Relaxed point defects in TlSrVO4 (P212121)

Each is one defect in a periodic cell, named by the atoms that it adds and removes. Nearby atoms may have rearranged, and its site needn't be the most stable one. Unless it was free, the lattice is the bulk crystal's, which may come from another functional.

One O vacancy (O63Sr16Tl16V16), relaxed in r2SCAN:
111
Lattice="0 7.5717 -10.0103 0 0 20.0205 11.7267 -15.1434 10.0103" pbc="T T T"
O 0.428 5.704 -5.609
Tl 3.055 3.168 -4.216
O 0.019 3.414 -4.191
O 4.379 0.4 -3.293
Sr 0.165 1.951 -2.042
O 1.529 4.226 -1.664
O 7.375 -3.361 -1.646
V 8.732 -3.973 -0.798
V 2.874 3.601 -0.812
O 0.031 7.25 -0.763
Tl 2.837 -0.589 -0.748
O 5.888 -0.336 -0.741
O 2.547 1.938 -0.63
Tl 5.763 -3.068 0.803
O 10.311 -7.876 1.728
O 4.44 -0.301 1.71
O 1.419 0.013 1.71
Sr 8.956 -5.609 2.081
Sr 3.082 1.963 2.082
Sr 2.808 -1.842 2.995
O 1.526 3.68 3.344
O 7.308 -4.114 3.356
O 4.472 -3.807 3.405
V 5.962 -3.499 4.216
V 0.071 3.991 4.185
O 8.809 -7.114 4.261
Tl 6.024 -6.863 4.256
O 2.944 0.461 4.264
Tl 0.14 0.719 4.271
O 6.276 -1.832 4.387
O 9.22 -9.408 5.68
O 3.347 -1.847 5.671
Tl 8.923 -4.355 5.83
O 5.886 -4.129 5.813
Tl 3.027 3.217 5.814
V 8.91 -7.744 5.858
V 3.04 -0.181 5.856
O 0.068 3.639 5.859
O 7.417 -7.452 6.676
O 10.261 -7.118 6.706
O 1.555 0.123 6.682
O 4.392 0.423 6.714
Sr 11.615 -9.411 7.072
Sr 5.743 -1.836 7.083
Sr 6.01 -5.63 7.98
Sr 0.17 1.967 7.99
O 10.214 -11.244 8.385
O 4.36 -3.677 8.377
O 7.368 -3.371 8.386
O 1.5 4.222 8.419
V 8.716 -3.991 9.246
Tl 2.844 -0.588 9.238
V 2.867 3.603 9.241
Tl 8.69 -8.172 9.26
O 5.914 -0.322 9.253
O 0.034 7.27 9.296
O 8.404 -5.652 9.426
O 2.562 1.934 9.406
O 11.356 -13.158 10.734
O 5.474 -5.601 10.668
O 8.815 -10.902 10.805
Tl 11.648 -10.621 10.847
O 2.989 -3.337 10.793
Tl 5.799 -3.092 10.79
V 11.663 -14.823 10.896
V 5.79 -7.264 10.862
O 10.31 -7.895 11.7
O 7.275 -7.561 11.69
O 4.462 -0.263 11.691
O 1.416 -0.046 11.681
Sr 8.979 -5.641 12.126
Sr 3.061 1.933 12.11
Sr 3.027 -1.855 12.934
Sr 8.626 -9.415 12.976
O 10.304 -11.318 13.371
O 7.367 -4.119 13.394
O 4.535 -3.853 13.38
O 1.47 3.436 13.374
V 6 -3.512 14.222
Tl 0.109 0.064 14.184
V 0.119 4.035 14.233
O 8.814 -7.14 14.279
Tl 5.997 -6.867 14.267
O 2.94 0.41 14.267
O 6.272 -1.834 14.358
O 3.389 -1.883 15.634
O 9.216 -9.42 15.728
Tl 8.97 -4.403 15.825
O 5.899 -4.115 15.826
V 8.894 -7.755 15.887
V 3.043 -0.23 15.859
O 7.398 -7.455 16.688
O 1.552 -0.001 16.694
O 10.222 -7.139 16.772
Sr 5.762 -1.841 17.094
Sr 11.524 -9.399 17.279
Sr 6.017 -5.605 17.979
O 10.205 -11.272 18.438
O 4.342 -3.65 18.414
Tl 8.682 -8.151 19.289
O 8.43 -5.639 19.409
O 11.377 -13.182 20.698
O 5.526 -5.578 20.657
O 8.812 -10.924 20.849
V 11.668 -14.851 20.857
Tl 11.633 -10.666 20.89
V 5.823 -7.24 20.851
O 2.967 -3.349 20.851
O 7.297 -7.558 21.687
Sr 8.696 -9.415 23.016
O 10.357 -11.384 23.412

One O vacancy (O31Sr8Tl8V8, charge +2), loosely relaxed in r2SCAN:
55
Lattice="5.8633 -7.5717 0 -5.8633 -7.5717 0 0 0 -10.0103" pbc="T T T"
O -0.38 -13.184 -9.334
O -0.331 -5.661 -9.286
Tl -0.089 -3.112 -9.269
V -0.078 -14.857 -9.153
O -2.954 -10.982 -9.22
O 2.961 -10.978 -9.225
Tl -0.086 -10.673 -9.199
V -0.081 -7.352 -9.157
O -1.469 -7.943 -8.33
O 4.406 -7.898 -8.334
O 1.398 -7.723 -8.339
O -4.5 -7.592 -8.231
Sr -2.739 -5.691 -7.988
Sr 2.967 -5.721 -8.028
Sr -3.037 -9.471 -7.108
Sr 2.908 -9.451 -7.128
O -1.404 -11.563 -6.653
O 1.375 -11.516 -6.723
O 1.415 -4.137 -6.649
O -1.393 -3.862 -6.65
V 0.015 -12.02 -5.884
O 2.912 -7.151 -5.832
O -2.968 -7.125 -5.806
V 0.066 -3.462 -5.845
Tl 0.264 -14.718 -5.746
Tl 0.182 -6.758 -5.684
O 0.372 -1.74 -5.723
O -2.412 -9.451 -4.456
O 3.303 -9.469 -4.453
O 0.038 -11.601 -4.264
O -0.006 -4.111 -4.252
V -2.821 -7.796 -4.219
V 3.021 -7.791 -4.237
Tl -2.793 -4.376 -4.136
Tl 2.917 -4.332 -4.107
O -4.365 -7.563 -3.447
O 1.505 -7.513 -3.43
O 4.419 -7.184 -3.422
O -1.514 -7.145 -3.319
Sr -0.178 -1.865 -2.86
Sr -0.179 -9.439 -2.831
Sr 0.119 -13.25 -2.004
Sr 0.131 -5.675 -1.999
O -1.527 -11.287 -1.652
O 1.467 -10.998 -1.654
O -1.54 -3.734 -1.667
O 1.487 -3.413 -1.687
Tl -3.044 -8.216 -0.809
Tl 2.802 -8.236 -0.798
O 0.002 -7.942 -0.771
V -3.023 -4.041 -0.813
V 2.848 -4.027 -0.818
O 2.544 -5.707 -0.664
O 0.053 -0.35 -0.745
O -3.32 -5.717 -0.623

One O vacancy (O31Sr8Tl8V8, charge +1, atomic moments summing to 0.8 μB), loosely relaxed in r2SCAN:
55
Lattice="5.8633 -7.5717 0 -5.8633 -7.5717 0 0 0 -10.0103" pbc="T T T"
O -0.366 -13.193 -9.392
O -0.368 -5.659 -9.29
Tl -0.085 -3.124 -9.262
V -0.059 -14.865 -9.209
O -2.979 -10.966 -9.228
O 2.993 -10.957 -9.238
Tl -0.087 -10.679 -9.196
V -0.082 -7.343 -9.139
O 4.44 -7.898 -8.351
O -1.449 -7.953 -8.294
O 1.406 -7.689 -8.321
O -4.451 -7.606 -8.348
Sr -2.778 -5.668 -7.972
Sr 3.032 -5.702 -8
Sr -3.096 -9.468 -7.084
Sr 2.969 -9.457 -7.125
O 1.469 -11.468 -6.745
O -1.473 -11.446 -6.698
O 1.413 -4.256 -6.672
O -1.397 -3.905 -6.652
V 0.011 -11.61 -5.867
Tl 0.146 -14.607 -5.796
O 2.92 -7.168 -5.803
O -2.953 -7.134 -5.796
V 0.085 -3.572 -5.836
Tl 0.169 -6.834 -5.706
O 0.417 -1.885 -5.695
O -2.447 -9.455 -4.417
O 3.354 -9.483 -4.44
O 0.033 -11.597 -4.159
V -2.835 -7.79 -4.205
V 3.01 -7.818 -4.21
Tl -2.82 -4.403 -4.178
O -0.008 -4.227 -4.24
Tl 2.969 -4.373 -4.131
O 1.473 -7.583 -3.429
O -4.349 -7.539 -3.398
O -1.51 -7.152 -3.311
O 4.346 -7.186 -3.327
Sr -0.152 -1.882 -2.941
Sr -0.218 -9.451 -2.796
Sr 0.142 -13.231 -2.051
Sr 0.116 -5.681 -2.008
O -1.521 -3.718 -1.673
O 1.474 -3.415 -1.695
O -1.546 -11.305 -1.638
O 1.486 -10.963 -1.645
Tl -3.061 -8.209 -0.788
Tl 2.816 -8.227 -0.8
V -3.004 -4.021 -0.823
V 2.823 -4.032 -0.815
O 0.04 -0.368 -0.796
O 0.001 -7.944 -0.749
O -3.309 -5.698 -0.643
O 2.509 -5.708 -0.639

One Sr vacancy (O32Sr7Tl8V8, charge -2), relaxed in r2SCAN:
55
Lattice="5.8633 -7.5717 0 -5.8633 -7.5717 0 0 0 -10.0103" pbc="T T T"
Tl -0.106 -10.819 -9.423
O -0.367 -5.662 -9.346
O -0.515 -13.242 -9.184
O -3.013 -10.975 -9.197
O 3.016 -10.891 -9.206
V -0.068 -7.343 -9.201
Tl -0.105 -3.083 -9.181
V -0.107 -14.901 -9.137
O 1.442 -7.631 -8.401
O -1.408 -7.962 -8.316
O -4.447 -7.606 -8.343
O 4.448 -8.004 -8.242
Sr -2.773 -5.689 -7.972
Sr 3.088 -5.691 -7.95
Sr -3.077 -9.485 -7.1
Sr 2.807 -9.496 -7.093
O 1.454 -11.741 -6.743
O -1.41 -11.42 -6.728
O 1.448 -4.186 -6.645
O -1.396 -3.897 -6.624
V 0.09 -11.041 -5.956
O 0.433 -9.364 -5.899
O -2.917 -7.19 -5.8
O 2.897 -7.206 -5.83
Tl 0.12 -6.885 -5.834
V 0.087 -3.571 -5.787
Tl 0.154 -14.444 -5.568
O 0.362 -1.885 -5.643
O -2.333 -9.548 -4.509
O 3.166 -9.58 -4.426
O 0.035 -11.584 -4.329
V -2.763 -7.911 -4.236
V 2.946 -7.884 -4.244
O -0.015 -4.187 -4.181
Tl -3.055 -4.506 -4.106
Tl 3.335 -4.512 -4.055
O -4.261 -7.792 -3.417
O 1.482 -7.495 -3.394
O 4.329 -7.345 -3.417
O -1.481 -7.237 -3.302
Sr -0.085 -9.475 -2.928
Sr -0.205 -1.885 -2.917
Sr 0.132 -5.662 -2.052
O -1.65 -11.032 -1.649
O 1.592 -10.806 -1.643
O -1.492 -3.72 -1.637
O 1.387 -3.35 -1.624
Tl -3.217 -8.086 -0.897
Tl 2.916 -8.124 -0.837
O 0.023 -7.947 -0.8
O 2.514 -5.641 -0.752
V -2.983 -3.975 -0.791
V 2.784 -3.946 -0.822
O -0.06 -0.506 -0.677
O -3.241 -5.637 -0.523

One V vacancy (O32Sr8Tl8V7, charge -5), loosely relaxed in r2SCAN:
55
Lattice="5.8633 -7.5717 0 -5.8633 -7.5717 0 0 0 -10.0103" pbc="T T T"
O -0.433 -5.633 -9.433
O -0.429 -13.317 -9.303
O 3.04 -10.951 -9.278
O -3.067 -10.933 -9.259
V -0.111 -7.313 -9.252
V -0.109 -14.987 -9.155
Tl -0.132 -3.134 -9.21
O 4.382 -8.068 -8.351
O -1.477 -7.929 -8.4
O -4.423 -7.734 -8.443
O 1.398 -7.586 -8.448
Sr -2.771 -5.689 -7.965
Sr 3.071 -5.686 -7.99
Tl -0.017 -10.68 -7.862
Sr -3.115 -9.56 -7.009
Sr 2.749 -9.53 -6.937
O 1.369 -4.21 -6.825
O 1.697 -11.877 -6.681
O -1.38 -3.786 -6.722
O -1.704 -11.62 -6.597
Tl 0.021 -13.473 -5.863
Tl 0.094 -7.053 -5.923
O -2.907 -7.214 -5.8
O 2.961 -7.149 -5.757
V 0.096 -3.609 -5.845
O 0.591 -9.201 -5.719
O 0.47 -1.953 -5.643
O -2.541 -9.494 -4.379
Tl -3.343 -4.469 -4.437
Tl 3.374 -4.494 -4.378
O 3.396 -9.475 -4.339
V -2.834 -7.814 -4.192
V 3.049 -7.801 -4.166
O 0.011 -4.209 -4.231
O 0.022 -12.013 -3.974
Sr -0.047 -9.65 -3.4
O -1.437 -7.24 -3.369
O -4.277 -7.533 -3.28
O 1.577 -7.54 -3.288
O 4.384 -7.232 -3.247
Sr -0.123 -1.882 -3.076
Sr 0.171 -5.658 -2.197
Sr 0.081 -13.189 -1.921
O 1.576 -10.845 -1.695
O -1.469 -3.732 -1.652
O 1.46 -3.351 -1.72
O -1.559 -11.2 -1.621
V -2.988 -4.001 -0.863
V 2.819 -3.976 -0.857
Tl 2.714 -8.276 -0.801
Tl -3.034 -8.242 -0.804
O -0.007 -7.906 -0.843
O -0.034 -0.425 -0.777
O -3.383 -5.675 -0.678
O 2.537 -5.674 -0.711

One V vacancy (O32Sr8Tl8V7, charge -4, atomic moments summing to 0.7 μB), loosely relaxed in r2SCAN:
55
Lattice="5.8633 -7.5717 0 -5.8633 -7.5717 0 0 0 -10.0103" pbc="T T T"
O -0.429 -5.686 -9.417
O -0.416 -13.28 -9.311
O -3.065 -10.919 -9.269
O 3.011 -10.926 -9.274
V -0.096 -7.369 -9.26
Tl -0.132 -3.157 -9.256
V -0.094 -14.947 -9.184
O -4.42 -7.702 -8.451
O 1.411 -7.653 -8.456
O -1.44 -8.018 -8.399
O 4.4 -8.032 -8.379
Sr -2.768 -5.709 -8.003
Sr 3.056 -5.688 -8.039
Tl -0.01 -10.624 -7.328
Sr -3.214 -9.531 -7.059
Sr 2.893 -9.504 -6.976
O 1.353 -4.235 -6.831
O 1.683 -11.891 -6.714
O -1.401 -3.865 -6.715
O -1.779 -11.609 -6.589
Tl 0.13 -7.032 -5.895
V 0.077 -3.636 -5.856
Tl 0.047 -13.651 -5.767
O -2.916 -7.186 -5.83
O 2.99 -7.149 -5.787
O 0.679 -9.236 -5.667
O 0.405 -1.963 -5.694
O -2.541 -9.48 -4.43
O 3.413 -9.465 -4.35
Tl -3.363 -4.413 -4.414
Tl 3.359 -4.473 -4.33
V -2.832 -7.801 -4.227
V 3.049 -7.794 -4.189
O 0.019 -4.224 -4.239
O -0.004 -11.987 -4.012
O -1.44 -7.231 -3.392
Sr -0.078 -9.626 -3.291
O -4.283 -7.523 -3.323
O 1.564 -7.523 -3.337
O 4.377 -7.207 -3.271
Sr -0.127 -1.881 -3.087
Sr 0.159 -5.664 -2.182
Sr 0.078 -13.167 -1.932
O -1.569 -11.177 -1.652
O 1.562 -10.852 -1.711
O 1.448 -3.351 -1.718
O -1.477 -3.726 -1.64
O 0.008 -7.953 -0.857
V -3.001 -3.987 -0.857
V 2.818 -3.961 -0.864
Tl 2.753 -8.26 -0.827
Tl -3.045 -8.225 -0.839
O -0.014 -0.395 -0.801
O -3.378 -5.663 -0.676
O 2.546 -5.662 -0.715

One Tl vacancy (O32Sr8Tl7V8, charge -1), relaxed in r2SCAN:
55
Lattice="5.8633 -7.5717 0 -5.8633 -7.5717 0 0 0 -10.0103" pbc="T T T"
O -0.42 -5.655 -9.366
O -0.375 -13.226 -9.35
V -0.08 -14.911 -9.198
O -2.922 -10.976 -9.227
O 2.933 -10.976 -9.231
Tl -0.128 -10.703 -9.22
V -0.09 -7.329 -9.188
Tl -0.134 -3.131 -9.23
O 4.405 -7.967 -8.383
O -4.432 -7.678 -8.435
O 1.407 -7.631 -8.37
O -1.439 -7.967 -8.329
Sr -2.851 -5.709 -7.939
Sr 3.118 -5.702 -7.932
Sr 2.836 -9.458 -7.042
Sr -3.14 -9.442 -7.036
O 1.457 -11.728 -6.682
O -1.406 -11.415 -6.653
O 1.459 -4.2 -6.699
O -1.416 -3.88 -6.66
V 0.092 -11.127 -5.831
O -2.859 -7.152 -5.789
O 2.906 -7.146 -5.795
Tl 0.116 -6.927 -5.794
V 0.094 -3.575 -5.842
O 0.41 -9.448 -5.653
O 0.403 -1.92 -5.686
O -2.547 -9.477 -4.358
O 3.369 -9.466 -4.389
Tl -2.808 -4.443 -4.253
O -0.009 -11.743 -4.224
V -2.837 -7.79 -4.193
V 3.042 -7.79 -4.202
Tl 3.072 -4.451 -4.244
O 0 -4.191 -4.224
O 1.536 -7.524 -3.372
O -4.283 -7.486 -3.301
O -1.458 -7.202 -3.334
O 4.349 -7.167 -3.286
Sr -0.101 -1.833 -3.057
Sr -0.14 -9.453 -2.966
Sr 0.157 -13.255 -2.101
Sr 0.141 -5.668 -2.065
O 1.49 -10.974 -1.686
O 1.491 -3.398 -1.681
O -1.523 -11.303 -1.645
O -1.52 -3.711 -1.648
Tl -3.067 -8.233 -0.8
Tl 2.833 -8.225 -0.804
O 0.005 -7.958 -0.784
V -3.015 -4.026 -0.83
V 2.843 -4.03 -0.823
O -0.008 -0.383 -0.806
O -3.323 -5.704 -0.675
O 2.517 -5.706 -0.653

One interstitial O atom (O33Sr8Tl8V8, charge -2), loosely relaxed in r2SCAN:
57
Lattice="5.8633 -7.5717 0 -5.8633 -7.5717 0 0 0 -10.0103" pbc="T T T"
O -0.25 -13.126 -9.484
O -0.399 -5.648 -9.434
V -0.122 -14.817 -9.295
O -2.905 -10.953 -9.261
Tl -0.097 -10.658 -9.271
O 2.945 -11.004 -9.209
V -0.133 -7.321 -9.243
Tl -0.143 -3.066 -9.152
O 4.263 -7.73 -8.569
O -1.507 -7.92 -8.388
O -4.564 -7.701 -8.392
O 1.359 -7.642 -8.427
Sr -2.907 -5.737 -7.955
Sr 2.969 -5.647 -7.939
Sr -3.071 -9.511 -7.066
Sr 2.693 -9.466 -7.077
O 1.252 -4.122 -6.897
O 1.354 -11.778 -6.751
O -0.774 -2.072 -6.812
O -1.503 -11.445 -6.655
O -1.455 -4.463 -6.465
Tl 0.072 -15 -5.924
V 0.021 -11.161 -5.854
V -0.027 -3.428 -5.93
O -2.904 -7.318 -5.779
O 2.928 -7.169 -5.823
Tl -0.008 -6.708 -5.799
O 0.347 -9.488 -5.711
O 1.058 -2.101 -5.142
O 3.21 -9.452 -4.334
Tl -2.751 -4.531 -4.312
Tl 2.704 -4.193 -4.256
O -0.002 -11.75 -4.244
V 2.998 -7.757 -4.204
O -0.169 -4.139 -4.241
O -2.246 -9.478 -4.113
V -2.786 -7.853 -4.137
O 1.526 -7.399 -3.36
O -1.468 -7.044 -3.38
O 4.38 -7.198 -3.348
O -4.233 -7.54 -3.239
Sr -0.005 -9.442 -3.031
Sr -0.143 -1.906 -2.962
Sr 0.172 -13.229 -2.196
Sr 0.115 -5.609 -2.076
O 1.559 -3.412 -1.766
O -1.553 -3.689 -1.657
O -1.475 -11.307 -1.633
O 1.46 -10.976 -1.616
O -0.025 -0.328 -0.869
Tl -3.055 -8.254 -0.825
Tl 2.829 -8.21 -0.803
O -0.051 -7.955 -0.841
V -3.014 -4.04 -0.818
V 2.886 -4.032 -0.848
O -3.286 -5.724 -0.689
O 2.556 -5.703 -0.648

One interstitial O atom (O33Sr8Tl8V8, charge -1, atomic moments summing to 0.9 μB), loosely relaxed in r2SCAN:
57
Lattice="5.8633 -7.5717 0 -5.8633 -7.5717 0 0 0 -10.0103" pbc="T T T"
O -0.301 -13.151 -9.463
O -0.43 -5.653 -9.41
V -0.124 -14.839 -9.272
O -2.92 -10.955 -9.256
Tl -0.11 -10.67 -9.296
O 2.921 -10.992 -9.237
V -0.137 -7.324 -9.234
Tl -0.138 -3.102 -9.178
O 4.281 -7.779 -8.525
O -1.502 -7.933 -8.375
O -4.558 -7.687 -8.366
O 1.357 -7.627 -8.415
Sr -2.879 -5.722 -7.986
Sr 2.999 -5.657 -7.969
Sr -3.029 -9.489 -7.054
Sr 2.647 -9.463 -7.107
O 1.345 -4.154 -6.766
O -0.834 -2.217 -6.84
O 1.364 -11.794 -6.731
O -1.481 -11.458 -6.651
O -1.474 -4.22 -6.528
Tl 0.06 -14.837 -5.908
V 0.034 -11.154 -5.857
O -2.924 -7.247 -5.787
O 2.911 -7.194 -5.824
Tl 0.057 -6.801 -5.794
V 0.103 -3.432 -5.818
O 0.357 -9.476 -5.72
O 0.939 -1.966 -5.235
O 3.247 -9.471 -4.314
Tl -2.79 -4.489 -4.31
O -0.038 -11.753 -4.244
O -2.314 -9.476 -4.233
V -2.804 -7.833 -4.163
V 2.997 -7.784 -4.203
Tl 3.006 -4.351 -4.207
O -0.12 -4.177 -4.243
O 1.507 -7.425 -3.388
O 4.373 -7.182 -3.36
O -1.468 -7.092 -3.371
O -4.257 -7.532 -3.27
Sr -0.066 -9.434 -3.014
Sr -0.142 -1.886 -2.923
Sr 0.176 -13.236 -2.149
Sr 0.122 -5.622 -2.069
O 1.534 -3.408 -1.753
O -1.503 -11.303 -1.656
O 1.451 -10.979 -1.652
O -1.559 -3.698 -1.68
O -0.021 -0.344 -0.851
Tl -3.059 -8.245 -0.828
Tl 2.812 -8.213 -0.799
O -0.047 -7.95 -0.833
V -3.027 -4.034 -0.841
V 2.86 -4.026 -0.847
O -3.308 -5.717 -0.692
O 2.531 -5.698 -0.656

One interstitial O atom (O33Sr8Tl8V8, charge -3, atomic moments summing to 0.9 μB), loosely relaxed in r2SCAN:
57
Lattice="5.8633 -7.5717 0 -5.8633 -7.5717 0 0 0 -10.0103" pbc="T T T"
O -0.255 -13.114 -9.49
O -0.421 -5.658 -9.432
V -0.123 -14.808 -9.315
O -2.885 -10.96 -9.255
Tl -0.117 -10.654 -9.267
O 2.92 -11.005 -9.212
V -0.137 -7.326 -9.245
Tl -0.193 -3.05 -9.08
O 4.258 -7.731 -8.613
O -1.511 -7.937 -8.4
O -4.562 -7.7 -8.422
O 1.357 -7.644 -8.434
Sr -2.906 -5.736 -7.955
Sr 2.982 -5.655 -7.931
Sr -3.091 -9.519 -7.065
Sr 2.724 -9.502 -7.05
O 1.302 -4.147 -6.908
O 1.336 -11.788 -6.771
O -0.78 -2.01 -6.79
O -1.508 -11.442 -6.664
O -1.528 -4.452 -6.48
V 0.018 -11.169 -5.859
Tl -5.772 -7.456 -5.916
V 0.016 -3.429 -5.942
O -2.871 -7.34 -5.777
O 2.93 -7.163 -5.82
Tl -0.029 -6.613 -5.788
O 0.36 -9.501 -5.717
O 1.128 -2.061 -5.116
Tl -2.683 -4.58 -4.361
O 3.194 -9.433 -4.302
Tl 2.67 -4.179 -4.27
O -0.029 -11.752 -4.25
V 2.998 -7.74 -4.198
O -0.189 -4.174 -4.199
O -2.208 -9.507 -4.099
V -2.784 -7.89 -4.136
O 1.523 -7.373 -3.358
O -1.46 -7.088 -3.373
O 4.384 -7.183 -3.342
O -4.223 -7.558 -3.228
Sr 0.021 -9.438 -3.047
Sr -0.141 -1.927 -2.986
Sr 0.211 -13.222 -2.231
Sr 0.096 -5.591 -2.089
O 1.551 -3.397 -1.738
O -1.47 -11.304 -1.627
O 1.445 -10.968 -1.607
O -1.555 -3.67 -1.627
O -0.024 -0.312 -0.889
Tl -3.062 -8.257 -0.828
Tl 2.816 -8.206 -0.807
O -0.052 -7.956 -0.844
V -3.027 -4.037 -0.822
V 2.885 -4.035 -0.844
O -3.3 -5.724 -0.694
O 2.536 -5.708 -0.64

One interstitial Sr atom (O32Sr9Tl8V8, charge +2), loosely relaxed in r2SCAN:
57
Lattice="5.8633 -7.5717 0 -5.8633 -7.5717 0 0 0 -10.0103" pbc="T T T"
Tl -0.656 -2.555 -9.708
O -0.882 -5.934 -9.633
O 2.828 -10.969 -9.255
V -0.248 -7.511 -9.287
V 0.003 -14.875 -9.15
O -0.272 -13.198 -9.155
Tl -0.078 -10.677 -9.216
O -3.057 -11.067 -9.126
Sr 0.814 -4.801 -8.486
O -4.375 -7.727 -8.406
O 1.24 -7.245 -8.416
O -1.426 -8.216 -8.296
O 4.511 -7.96 -8.29
Sr -2.91 -5.712 -7.984
Sr 3.6 -5.743 -7.608
Sr -3.026 -9.483 -6.981
Sr 2.901 -9.522 -6.997
O -1.081 -3.932 -6.882
O 1.571 -11.696 -6.604
O -1.287 -11.328 -6.64
O 1.652 -4.134 -6.369
V 0.188 -11.069 -5.787
O -2.936 -7.198 -5.791
O 2.907 -7.241 -5.79
Tl 0.097 -6.979 -5.745
V 0.154 -3.522 -5.726
Tl 0.253 -14.458 -5.644
O 0.506 -9.401 -5.594
O 0.373 -1.841 -5.591
O 3.366 -9.517 -4.363
O -2.553 -9.486 -4.321
O 0.021 -11.732 -4.204
V -2.857 -7.809 -4.177
V 3.004 -7.849 -4.18
O -0.096 -4.142 -4.155
Tl -2.868 -4.456 -4.135
Tl 3.09 -4.448 -4.09
O -4.376 -7.471 -3.399
O 1.523 -7.536 -3.332
O -1.5 -7.196 -3.322
O 4.353 -7.197 -3.336
Sr -0.19 -9.466 -2.966
Sr -0.169 -1.828 -3.007
Sr 0.103 -13.221 -2.078
Sr 0.045 -5.674 -2.12
O 1.392 -10.948 -1.702
O -1.646 -3.699 -1.691
O -1.58 -11.349 -1.562
O 1.468 -3.228 -1.629
V 2.715 -11.612 -0.859
Tl -3.093 -8.216 -0.852
Tl 2.687 -8.074 -0.858
O 0.056 -8.187 -0.823
V 2.758 -3.981 -0.791
O -0.026 -0.295 -0.782
O -3.522 -5.698 -0.726
O 2.223 -5.619 -0.681

One interstitial Sr atom (O32Sr9Tl8V8, charge +1, atomic moments summing to 0.9 μB), loosely relaxed in r2SCAN:
57
Lattice="5.8633 -7.5717 0 -5.8633 -7.5717 0 0 0 -10.0103" pbc="T T T"
O -0.898 -5.929 -9.677
Tl -0.665 -2.579 -9.687
O 2.794 -10.989 -9.261
V 0.021 -14.857 -9.167
O -0.334 -13.188 -9.228
Tl -0.116 -10.662 -9.23
V -0.201 -7.55 -9.237
O -3.093 -11.035 -9.131
Sr 0.809 -4.887 -8.514
O -4.353 -7.659 -8.392
O 1.39 -7.293 -8.36
O 4.558 -7.965 -8.282
O -1.396 -8.074 -8.085
Sr -2.832 -5.727 -7.974
Sr 3.566 -5.77 -7.641
Sr -3.031 -9.468 -6.988
Sr 2.844 -9.473 -7.037
O -1.1 -3.927 -6.888
O 1.553 -11.697 -6.62
O -1.298 -11.339 -6.648
O 1.63 -4.146 -6.409
V 0.176 -11.079 -5.79
O -2.983 -7.184 -5.752
O 2.931 -7.229 -5.78
Tl 0.097 -7.001 -5.823
Tl 0.238 -14.454 -5.678
V 0.149 -3.524 -5.746
O 0.502 -9.411 -5.595
O 0.391 -1.848 -5.599
O 3.37 -9.525 -4.38
O -2.555 -9.492 -4.319
O 0.015 -11.742 -4.208
V 3.012 -7.855 -4.176
V -2.883 -7.82 -4.153
Tl -2.853 -4.466 -4.159
O -0.095 -4.142 -4.175
Tl 3.064 -4.448 -4.109
O -4.399 -7.488 -3.377
O 1.528 -7.532 -3.354
O -1.537 -7.197 -3.29
O 4.365 -7.205 -3.338
Sr -0.181 -9.446 -2.956
Sr -0.177 -1.834 -2.997
Sr 0.061 -13.222 -2.069
Sr 0.039 -5.717 -2.09
O 1.383 -10.95 -1.705
O -1.674 -3.736 -1.714
O -1.578 -11.292 -1.55
O 1.454 -3.242 -1.649
V 2.696 -11.635 -0.866
O 0.167 -8.142 -0.857
Tl -3.02 -8.157 -0.796
Tl 2.662 -8.109 -0.794
V 2.753 -3.959 -0.795
O 0.039 -0.31 -0.779
O -3.583 -5.713 -0.744
O 2.268 -5.606 -0.683

One interstitial V atom (O32Sr8Tl8V9, charge +5), loosely relaxed in r2SCAN:
57
Lattice="5.8633 -7.5717 0 -5.8633 -7.5717 0 0 0 -10.0103" pbc="T T T"
O -0.505 -13.148 -9.406
Tl -0.498 -10.322 -9.401
O -0.265 -5.773 -9.298
V -0.109 -14.899 -9.197
O -2.894 -10.941 -9.198
V 0.074 -7.449 -9.195
Tl 0.086 -3.213 -9.194
O 2.446 -11.175 -9.125
V 1.172 -12.548 -8.865
O 1.582 -7.75 -8.453
O -4.399 -6.799 -8.445
O -1.25 -8.176 -8.311
O 4.59 -7.997 -8.223
Sr 2.944 -5.686 -7.91
Sr -2.097 -5.892 -7.503
O 1.201 -12.102 -7.169
Sr 2.844 -9.459 -7.044
Sr -3.034 -9.538 -6.888
O 1.388 -4.189 -6.667
O -1.538 -11.506 -6.569
O -1.423 -3.756 -6.627
V 0.013 -11.286 -5.939
O 0.431 -9.661 -5.913
O 2.938 -7.222 -5.786
V 0.079 -3.515 -5.784
Tl 0.116 -14.565 -5.683
O -2.958 -7.267 -5.734
Tl 0.342 -6.944 -5.599
O 0.476 -1.862 -5.6
O 3.335 -9.543 -4.4
O 0.019 -11.792 -4.324
O -2.508 -9.516 -4.286
V 3.052 -7.881 -4.189
Tl -2.745 -4.457 -4.194
Tl 2.952 -4.459 -4.177
O -0.035 -4.19 -4.198
V -2.849 -7.846 -4.112
O 1.532 -7.56 -3.389
O -4.329 -7.538 -3.257
O 4.402 -7.298 -3.302
O -1.506 -7.209 -3.236
Sr -0.16 -9.459 -3.095
Sr -0.091 -1.925 -2.938
Sr -0.006 -13.239 -2.247
Sr 0.227 -5.725 -2.067
O 1.652 -10.784 -1.937
O -1.462 -11.163 -1.59
O 1.501 -3.41 -1.608
O -1.562 -3.897 -1.492
V 2.731 -11.491 -0.897
Tl 2.837 -8.217 -0.902
Tl -2.969 -8.043 -0.913
O 0.086 -8.128 -0.778
V 2.889 -4.015 -0.818
O 2.652 -5.703 -0.701
O 0.004 -0.453 -0.692
O -3.887 -5.502 -0.574
